Relaxed structures: Cs2N3Br

In Cs2N3Br, every Br atom was replaced by Cl or I. Each began in the structure of Cs2N3Br, and the atoms and the lattice relaxed within its symmetry.

Cs2N3Br (P4/mbm), relaxed in r2SCAN (VASP):
{"group": "P4/mbm", "cell": {"a": 6.353, "c": 8.274}, "sites": [["Br", "2d", 0, 0.5, 0], ["Cs", "4e", 0, 0, 0.2473], ["N", "2c", 0, 0.5, 0.5], ["N", "4h", 0.1317, 0.6317, 0.5]]}

Cs2N3Br (P4/mbm), relaxed in PBEsol (VASP):
{"group": "P4/mbm", "cell": {"a": 6.272, "c": 8.146}, "sites": [["Br", "2d", 0, 0.5, 0], ["Cs", "4e", 0, 0, 0.247], ["N", "2c", 0, 0.5, 0.5], ["N", "4h", 0.1337, 0.6337, 0.5]]}

Cs2N3Br (P4/mbm), relaxed in PBEsol+D3(BJ) (SIESTA):
{"group": "P4/mbm", "cell": {"a": 6.163, "c": 8.018}, "sites": [["Br", "2d", 0, 0.5, 0], ["Cs", "4e", 0, 0, 0.2446], ["N", "2c", 0, 0.5, 0.5], ["N", "4h", 0.1393, 0.6393, 0.5]]}

Cs2N3Cl (P4/mbm), relaxed in PBEsol (VASP):
{"group": "P4/mbm", "cell": {"a": 6.139, "c": 8.039}, "sites": [["Cl", "2d", 0, 0.5, 0], ["Cs", "4e", 0, 0, 0.2389], ["N", "2c", 0, 0.5, 0.5], ["N", "4h", 0.1366, 0.6366, 0.5]]}

Cs2N3Cl (P4/mbm), relaxed in PBEsol+D3(BJ) (SIESTA):
{"group": "P4/mbm", "cell": {"a": 6.034, "c": 7.932}, "sites": [["Cl", "2d", 0, 0.5, 0], ["Cs", "4e", 0, 0, 0.2366], ["N", "2c", 0, 0.5, 0.5], ["N", "4h", 0.1422, 0.6422, 0.5]]}

Cs2N3I (P4/mbm), relaxed in r2SCAN (VASP):
{"group": "P4/mbm", "cell": {"a": 6.561, "c": 8.516}, "sites": [["Cs", "4e", 0, 0, 0.2613], ["I", "2d", 0, 0.5, 0], ["N", "2c", 0, 0.5, 0.5], ["N", "4h", 0.1276, 0.6276, 0.5]]}

Cs2N3I (P4/mbm), relaxed in PBEsol (VASP):
{"group": "P4/mbm", "cell": {"a": 6.469, "c": 8.359}, "sites": [["Cs", "4e", 0, 0, 0.2604], ["I", "2d", 0, 0.5, 0], ["N", "2c", 0, 0.5, 0.5], ["N", "4h", 0.1297, 0.6297, 0.5]]}

Cs2N3I (P4/mbm), relaxed in PBEsol+D3(BJ) (SIESTA):
{"group": "P4/mbm", "cell": {"a": 6.342, "c": 8.252}, "sites": [["Cs", "4e", 0, 0, 0.2584], ["I", "2d", 0, 0.5, 0], ["N", "2c", 0, 0.5, 0.5], ["N", "4h", 0.1355, 0.6355, 0.5]]}

Cs2N3I (P4/mbm), held on the lattice of Cs2N3Br, relaxed in r2SCAN (VASP):
{"group": "P4/mbm", "cell": {"a": 6.353, "c": 8.272}, "sites": [["Cs", "4e", 0, 0, 0.2583], ["I", "2d", 0, 0.5, 0], ["N", "2c", 0, 0.5, 0.5], ["N", "4h", 0.1316, 0.6316, 0.5]]}

Cs2N3I (P4/mbm), held on the lattice of Cs2N3Br, relaxed in PBEsol (VASP):
{"group": "P4/mbm", "cell": {"a": 6.272, "c": 8.145}, "sites": [["Cs", "4e", 0, 0, 0.2574], ["I", "2d", 0, 0.5, 0], ["N", "2c", 0, 0.5, 0.5], ["N", "4h", 0.1336, 0.6336, 0.5]]}

Cs2N3I (P4/mbm), held on the lattice of Cs2N3Br, relaxed in PBEsol+D3(BJ) (SIESTA):
{"group": "P4/mbm", "cell": {"a": 6.162, "c": 8.02}, "sites": [["Cs", "4e", 0, 0, 0.2557], ["I", "2d", 0, 0.5, 0], ["N", "2c", 0, 0.5, 0.5], ["N", "4h", 0.1392, 0.6392, 0.5]]}
